Relaxed structures: Fm-3m TiN(100) on P-4m2 InGaAs2(001) [zincblende (100)]

4 cells of TiN(100) on 2 of InGaAs2(001), with [01-1] along [110]; the film is strained by −2.5% and −2.5% in the plane and +1.0% along its normal. The learned potential PET-MAD placed the film on the substrate, for up to three pairs of terminations. DFT then relaxed up to 6 Å on each side of the interface, with the rest of the substrate held and the rest of the film rigid, and the same atoms of each slab alone.

The interface (16 As, 8 Ga, 8 In, 24 N and 24 Ti atoms), relaxed in r2SCAN+rVV10:
80
Lattice="4.1287 4.1287 0 -4.1287 4.1287 0 0 0 48" pbc="T T F"
As -2.066 3.893 6.703
As 2.061 4.356 6.702
Ga -2.064 6.188 6.671
In -0.003 4.122 8.393
In -0.003 8.253 8.39
As -0.003 2.058 10.011
As 0.005 6.189 10.011
Ga -2.064 2.064 11.364
Ga 2.064 2.064 11.364
As -2.064 4.129 12.727
As 2.064 4.129 12.727
In 0 0 14.329
In 0 4.129 14.329
As 0 2.064 15.931
As 0 6.193 15.931
Ga -2.064 2.064 17.294
Ga 2.064 2.064 17.294
As -2.064 4.129 18.656
As 2.064 4.129 18.656
In 0 0 20.258
In 0 4.129 20.258
As 0 2.064 21.86
As 0 6.193 21.86
Ga -2.064 2.064 23.222
Ga 2.064 2.064 23.222
As -2.064 4.12 24.587
As 2.065 4.138 24.587
In 0.001 0.002 26.202
In 0 4.131 26.202
As 0.248 2.067 27.82
As -0.245 6.196 27.82
Ga 2.066 6.186 28.383
N -2.062 2.068 30.463
N 0.002 0.003 30.57
Ti 0.056 2.067 30.584
N 2.066 2.067 30.581
N 0.002 4.132 30.57
Ti -0.052 6.196 30.584
Ti -2.062 4.148 30.667
Ti 2.066 4.115 30.666
Ti 0.002 0.003 32.713
Ti -2.062 2.067 32.676
N 0.001 2.068 32.667
Ti 2.066 2.068 32.726
N -2.062 4.127 32.664
Ti 0.002 4.132 32.713
N 2.066 4.137 32.664
N 0.003 6.196 32.667
N 0.002 0.003 34.849
N -2.062 2.068 34.831
Ti 0.002 2.067 34.779
Ti -2.062 4.134 34.784
N 0.002 4.132 34.849
Ti 2.067 4.13 34.784
Ti 0.003 6.196 34.779
N 2.067 2.068 34.852
N 0.003 2.068 36.939
N -2.061 4.132 36.939
N 2.068 4.132 36.939
N 0.003 6.196 36.939
Ti 0.003 0.004 36.972
Ti -2.062 2.069 36.972
Ti 2.067 2.069 36.972
Ti 0.003 4.133 36.972
N 0.001 0.001 39.086
N -2.063 2.066 39.086
Ti 0 2.066 39.064
N 2.066 2.066 39.086
Ti -2.065 4.13 39.064
N 0.001 4.13 39.086
Ti 2.064 4.13 39.064
Ti 0 6.194 39.064
Ti 0.002 0.001 41.091
Ti -2.063 2.066 41.091
Ti 2.066 2.066 41.091
Ti 0.002 4.13 41.091
N 0.002 2.068 41.303
N -2.062 4.132 41.303
N 2.066 4.132 41.303
N 0.002 6.196 41.303

The strained slab of Fm-3m TiN(100) alone (24 N and 24 Ti atoms), relaxed in r2SCAN+rVV10:
48
Lattice="4.1287 4.1287 0 -4.1287 4.1287 0 0 0 24" pbc="T T F"
N 0.004 0.006 6.605
N -2.061 2.07 6.604
N 2.068 2.07 6.605
N 0.004 4.134 6.605
Ti 0.004 2.07 6.797
Ti -2.061 4.134 6.798
Ti 2.068 4.134 6.798
Ti 0.004 6.199 6.797
Ti 0.004 0.006 8.831
Ti -2.06 2.07 8.831
N 0.004 2.07 8.785
Ti 2.068 2.07 8.831
N -2.06 4.135 8.786
Ti 0.004 4.135 8.831
N 2.068 4.135 8.786
N 0.004 6.199 8.785
Ti 0.004 2.07 10.885
Ti -2.06 4.134 10.886
Ti 2.068 4.134 10.886
Ti 0.004 6.199 10.886
N 0.004 0.006 10.962
N -2.06 2.07 10.962
N 2.069 2.07 10.962
N 0.004 4.135 10.962
Ti 0.004 0.007 13.086
Ti -2.061 2.071 13.086
N 0.005 2.07 13.053
Ti 2.068 2.071 13.086
N -2.06 4.134 13.053
Ti 0.004 4.135 13.086
N 2.069 4.134 13.053
N 0.005 6.199 13.053
N 0.003 0.004 15.2
N -2.062 2.068 15.2
Ti 0.001 2.068 15.177
N 2.067 2.068 15.2
Ti -2.063 4.133 15.177
N 0.002 4.132 15.2
Ti 2.065 4.133 15.177
Ti 0.001 6.197 15.177
Ti 0.003 0.004 17.205
Ti -2.061 2.068 17.205
Ti 2.067 2.068 17.205
Ti 0.003 4.132 17.205
N 0.003 2.07 17.417
N -2.061 4.135 17.417
N 2.068 4.135 17.417
N 0.003 6.199 17.417

The interface (16 As, 8 Ga, 8 In, 24 N and 24 Ti atoms), relaxed in r2SCAN+rVV10:
80
Lattice="4.1287 4.1287 0 -4.1287 4.1287 0 0 0 48" pbc="T T F"
In 0 0.005 6.723
As 0.001 2.473 6.973
As 0.002 5.793 6.974
Ga -2.065 2.064 8.424
Ga 2.063 2.063 8.424
As -2.076 4.127 9.821
As 2.077 4.128 9.82
In 0 0 11.418
In 0 4.129 11.418
As 0 2.064 13.02
As 0 6.193 13.02
Ga -2.064 2.064 14.383
Ga 2.064 2.064 14.383
As -2.064 4.129 15.746
As 2.064 4.129 15.746
In 0 0 17.347
In 0 4.129 17.347
As 0 2.064 18.949
As 0 6.193 18.949
Ga -2.064 2.064 20.312
Ga 2.064 2.064 20.312
As -2.064 4.129 21.675
As 2.064 4.129 21.675
In 0 0 23.276
In 0 4.129 23.276
As 0 2.089 24.889
As 0 6.178 24.858
Ga -2.012 6.21 26.273
Ga 2.011 6.21 26.273
As -2.452 4.194 27.678
As 2.453 4.194 27.678
In 0.001 3.437 28.047
Ti -2.096 4.135 30.446
Ti 2.094 4.135 30.446
N -0.001 4.146 30.481
N 4.128 4.127 30.52
N -2.058 6.194 30.484
N 2.057 6.194 30.484
Ti -0.001 2.044 30.561
Ti -0.001 6.196 30.589
Ti -0.001 0.005 32.644
Ti -2.059 2.066 32.626
N -0.001 2.069 32.59
Ti 2.057 2.066 32.626
N -2.065 4.129 32.577
Ti -0.001 4.119 32.608
N 2.063 4.129 32.577
N -0.001 6.189 32.587
Ti -0.001 2.069 34.714
Ti -2.064 4.132 34.709
Ti 2.063 4.132 34.709
Ti -0.001 6.199 34.703
N -0.001 0.002 34.774
N -2.065 2.067 34.771
N 2.064 2.067 34.771
N -0.001 4.133 34.763
Ti -0.001 0.004 36.9
Ti -2.066 2.068 36.9
N 0 2.067 36.866
Ti 2.063 2.068 36.9
N -2.065 4.132 36.866
Ti -0.001 4.133 36.9
N 2.064 4.132 36.866
N 0 6.196 36.866
Ti -0.004 2.066 38.991
N 2.062 2.066 39.014
Ti -2.068 4.13 38.991
N -0.003 4.13 39.014
Ti 2.06 4.13 38.991
N 4.126 4.13 39.014
Ti -0.004 6.194 38.991
N 2.062 6.194 39.014
Ti -0.002 0.001 41.019
Ti -2.066 2.066 41.019
Ti 2.062 2.066 41.019
Ti -0.002 4.13 41.019
N -0.001 2.067 41.23
N -2.066 4.132 41.23
N 2.063 4.132 41.23
N -0.001 6.196 41.23
